Relaxed surfaces of Hf5N4Sn2 (P-6m2)

Miller indices refer to the conventional cell with roughly a = 3.2 Å, c = 18.1 Å. A slab's termination, or an adsorbate's site, needn't be the most stable one. Unless it was free, the lattice is the bulk crystal's, which may come from another functional.

A (0001) slab (5 Hf, 4 N and 2 Sn atoms), relaxed in r2SCAN:
11
Lattice="3.2013 0 0 -1.6007 2.7724 0 0 0 30.3104" pbc="T T F"
Sn 1.601 0.924 7.357
Hf 0 1.848 9.911
N 0 0 11.226
Hf 1.601 0.924 12.492
N 0 1.848 13.759
Hf 0 0 15.155
N 0 1.848 16.551
Hf 1.601 0.924 17.818
N 0 0 19.085
Hf 0 1.848 20.4
Sn 1.601 0.924 22.953

A (10-10) slab (20 Hf, 16 N and 8 Sn atoms), relaxed in r2SCAN with the first 18 atoms held:
44
Lattice="3.2013 0 0 0 18.2117 0 0 0 27.938" pbc="T T F"
Hf 1.601 2.665 12.121
Sn 1.601 7.655 12.121
Sn 1.601 10.557 12.121
Hf 1.601 15.547 12.121
Hf 0 0 13.045
N 0 3.917 13.045
N 0 14.294 13.045
N 1.601 1.406 13.969
Hf 1.601 5.275 13.969
Hf 1.601 12.937 13.969
N 1.601 16.806 13.969
Hf 0 2.665 14.893
Sn 0 7.655 14.893
Sn 0 10.557 14.893
Hf 0 15.547 14.893
Hf 1.601 0 15.817
N 1.601 3.917 15.817
N 1.601 14.294 15.817
Hf 0 0 7.801
N 1.601 1.421 8.431
N 1.601 16.79 8.431
Hf 0 2.616 9.45
Hf 0 15.595 9.45
N 1.601 3.972 10.227
N 1.601 14.239 10.227
Hf 1.601 0 10.337
N 0 1.41 11.205
Hf 0 5.208 11.228
Hf 0 13.004 11.228
N 0 16.801 11.205
N 0 1.429 16.704
Hf 0 5.323 16.693
Hf 0 12.889 16.693
N 0 16.783 16.704
Hf 1.601 2.756 17.578
Hf 1.601 15.456 17.578
Sn 1.601 7.678 17.85
Sn 1.601 10.534 17.85
N 0 3.881 18.615
N 0 14.331 18.615
Hf 1.601 5.211 19.357
Hf 1.601 13.001 19.357
Sn 0 7.451 20.775
Sn 0 10.761 20.775

A (10-13) slab (25 Hf, 20 N and 10 Sn atoms), relaxed in r2SCAN with the first 34 atoms held:
55
Lattice="3.2013 0 0 1.6007 20.0211 0 0 0 32.4708" pbc="T T F"
Hf 1.601 17.718 12.544
Hf 1.601 0.504 12.81
N 3.201 16.055 12.8
Hf 3.201 3.263 13.054
Hf 1.601 14.526 13.118
N 3.201 13.002 13.438
Sn 3.201 8.835 13.567
Hf 1.601 11.384 13.715
N 3.201 18.612 13.968
N 3.201 1.26 14.171
Sn 1.601 5.044 14.883
Hf 3.201 16.566 15.066
N 1.601 14.903 15.322
Hf 1.601 19.374 15.332
Hf 1.601 2.111 15.576
Hf 3.201 13.374 15.64
N 1.601 11.851 15.96
Sn 1.601 7.683 16.089
Hf 3.201 10.232 16.237
N 1.601 17.461 16.49
N 1.601 0.108 16.693
Sn 3.201 3.892 17.405
Hf 1.601 15.414 17.587
N 3.201 13.752 17.844
Hf 3.201 18.222 17.854
Hf 3.201 0.959 18.098
Hf 1.601 12.222 18.162
N 3.201 10.699 18.482
Sn 3.201 6.531 18.61
Hf 1.601 9.08 18.759
N 3.201 16.309 19.012
N 1.601 18.978 19.215
Sn 1.601 2.74 19.927
Hf 1.601 17.07 20.376
N 3.201 18.398 7.778
Hf 1.601 19.941 7.791
Hf 1.601 16.895 8.217
Sn 3.201 11.308 8.281
N 3.201 15.353 8.326
Hf 1.601 13.86 8.708
N 1.601 0.95 8.954
Hf 3.201 18.875 10.095
N 1.601 17.221 10.303
Hf 3.201 1.61 10.37
Hf 3.201 15.636 10.633
Sn 1.601 9.893 10.788
N 1.601 14.135 10.897
Hf 3.201 12.56 11.206
N 1.601 19.794 11.453
N 1.601 2.507 11.648
Hf 3.201 19.802 20.585
N 3.201 17.692 21.761
Sn 3.201 1.511 22.778
Hf 1.601 18.532 22.973
Sn 3.201 19.602 25.331

A (10-12) slab (25 Hf, 20 N and 10 Sn atoms), relaxed in r2SCAN with the first 34 atoms held:
55
Lattice="3.2013 0 0 0 19.0371 0 0 0 32.259" pbc="T T F"
Hf 1.601 12.107 12.152
Sn 0 9.56 12.343
Hf 0 3.97 12.573
Hf 1.601 1.203 12.696
Hf 0 17.422 12.804
N 1.601 15.808 13.279
Hf 0 14.335 13.796
N 0 2.133 13.945
N 1.601 18.498 14.098
Sn 1.601 5.977 14.15
N 1.601 12.867 14.316
Hf 0 11.299 14.804
Sn 1.601 8.753 14.995
Hf 1.601 3.162 15.225
Hf 0 0.396 15.349
Hf 1.601 16.615 15.457
N 0 15.001 15.931
Hf 1.601 13.527 16.449
N 1.601 1.325 16.598
Sn 0 5.17 16.802
N 0 17.69 16.75
N 0 12.06 16.968
Hf 1.601 10.492 17.457
Sn 0 7.945 17.647
Hf 0 2.355 17.877
Hf 1.601 18.625 18.001
Hf 0 15.807 18.109
N 1.601 14.193 18.584
Hf 0 12.72 19.101
N 0 0.518 19.25
N 1.601 16.883 19.402
Sn 1.601 4.362 19.455
N 1.601 11.252 19.62
Hf 0 9.684 20.109
Hf 0 18.984 7.803
N 1.601 17.453 7.996
Hf 0 16.019 8.63
N 1.601 1.124 8.818
N 1.601 14.506 8.937
Sn 1.601 10.481 9.408
Hf 0 13.069 9.517
Hf 0 1.968 10.134
Hf 1.601 18.235 10.23
N 0 16.621 10.657
Hf 1.601 15.087 11.185
N 1.601 3.031 11.276
N 0 0.293 11.452
N 0 13.634 11.659
Hf 1.601 1.579 20.501
Sn 1.601 7.159 20.592
Hf 0 17.892 20.558
N 1.601 18.687 21.882
Sn 0 3.567 22.45
Hf 0 0.623 22.991
Sn 1.601 1.894 25.239

A (10-11) slab (20 Hf, 16 N and 8 Sn atoms), relaxed in r2SCAN with the first 21 atoms held:
44
Lattice="3.2013 0 0 1.6007 18.4215 0 0 0 28.9427" pbc="T T F"
Hf 3.201 4.659 11.948
N 1.601 13.714 12.392
Hf 1.601 1.939 12.469
Hf 1.601 17.587 12.982
Hf 3.201 12.233 13.101
Sn 1.601 6.873 13.22
N 3.201 3.038 13.571
Sn 1.601 9.741 13.657
N 3.201 16.058 13.684
N 1.601 0.416 14.107
Hf 1.601 14.675 14.408
Hf 1.601 4.241 14.689
N 3.201 13.297 15.133
Hf 3.201 1.522 15.21
Hf 3.201 17.17 15.723
Hf 1.601 11.816 15.842
Sn 3.201 6.455 15.961
N 1.601 2.621 16.312
Sn 3.201 9.324 16.398
N 1.601 15.641 16.425
N 0 -0.001 16.848
Hf 3.201 0.004 7.806
N 3.201 16.937 8.21
N 1.601 1.314 8.642
Hf 1.601 15.605 9.045
N 3.201 14.154 9.567
Hf 3.201 2.338 9.828
Hf 3.201 18.03 10.313
Hf 1.601 12.826 10.364
Sn 3.203 10.237 10.608
N 1.601 3.556 10.801
N 1.6 16.498 10.97
N 3.201 0.861 11.372
Hf 3.201 15.07 11.705
Hf 3.202 14.195 17.059
Hf 3.201 3.888 17.404
Hf 1.601 1.186 17.856
N 1.601 12.925 17.928
Hf 3.201 11.459 18.432
Sn 1.601 6.088 19.011
N 3.201 2.146 19.058
Sn 1.601 9.07 19.396
Hf 1.601 3.322 19.993
Sn 3.201 5.144 21.872

A (20-23) slab (40 Hf, 32 N and 16 Sn atoms), relaxed in r2SCAN with the first 37 atoms held:
88
Lattice="3.2013 0 0 1.6007 37.361 0 0 0 28.1036" pbc="T T F"
Hf 1.601 36.127 11.692
Sn 1.601 28.252 11.79
N 1.601 13.318 12.171
N 3.201 34.55 12.28
Hf 1.601 22.692 12.416
Sn 1.601 6.434 12.495
N 3.201 2.585 12.564
Hf 3.201 19.941 12.735
Hf 3.201 11.789 12.77
Hf 1.601 33.117 12.901
N 3.201 37.291 12.906
Hf 1.601 17.138 13.043
Sn 1.601 9.263 13.141
N 3.201 31.69 13.523
N 3.201 15.561 13.631
Hf 1.601 3.703 13.767
Sn 3.201 24.806 13.846
N 1.601 20.957 13.915
Hf 3.201 0.952 14.087
Hf 1.601 30.161 14.121
Hf 1.601 14.128 14.252
N 3.201 18.302 14.257
Hf 3.201 35.509 14.395
Sn 3.201 27.635 14.492
N 3.201 12.701 14.874
N 1.601 33.933 14.983
Hf 3.201 22.075 15.119
Sn 3.201 5.817 15.198
N 1.601 1.968 15.267
Hf 1.601 19.324 15.438
Hf 1.601 11.172 15.473
Hf 3.201 32.5 15.603
N 1.601 36.674 15.609
Hf 3.201 16.52 15.746
Sn 3.201 8.646 15.844
N 1.601 31.073 16.225
N 1.601 14.944 16.334
N 1.601 0.968 7.882
Hf 1.601 18.352 7.937
N 3.201 16.841 8.241
Hf 3.201 1.972 8.719
N 3.201 19.598 8.872
Hf 1.601 15.449 8.972
Hf 3.201 36.67 9.135
N 3.201 13.963 9.385
N 1.601 35.153 9.483
N 1.601 3.229 9.887
Sn 3.201 9.98 10.141
Hf 1.601 12.582 10.084
Hf 1.601 20.53 10.126
N 3.201 0.519 10.236
Hf 3.201 33.792 10.29
Hf 3.201 17.776 10.41
N 1.601 32.296 10.766
N 1.601 16.199 10.956
Sn 1.601 25.392 11.034
Hf 3.201 4.243 11.09
N 3.201 21.626 11.227
Hf 1.601 1.593 11.442
Hf 3.201 30.836 11.475
Hf 3.201 14.722 11.585
N 1.601 18.948 11.558
Hf 3.201 3.127 16.424
N 3.201 20.361 16.629
Sn 1.601 24.158 16.715
Hf 1.601 0.333 16.83
Hf 3.201 29.523 16.782
Hf 3.201 13.456 16.86
N 1.601 17.71 16.915
Hf 1.601 34.841 17.004
Sn 1.601 26.97 17.329
N 1.601 12.125 17.634
N 3.201 33.341 17.699
Hf 1.601 21.507 17.853
N 3.201 1.364 17.989
Hf 3.201 10.63 18.027
Hf 3.201 18.8 18.048
Sn 1.601 5.227 18.169
Hf 1.601 31.844 18.203
Sn 1.601 8.173 18.824
Hf 1.601 2.434 19.014
N 3.201 30.495 18.974
N 1.601 19.636 19.335
Hf 1.601 29.031 19.391
Sn 3.201 23.516 19.832
Sn 3.201 26.577 20.203
Hf 3.201 20.709 20.352
Sn 3.201 4.129 20.995
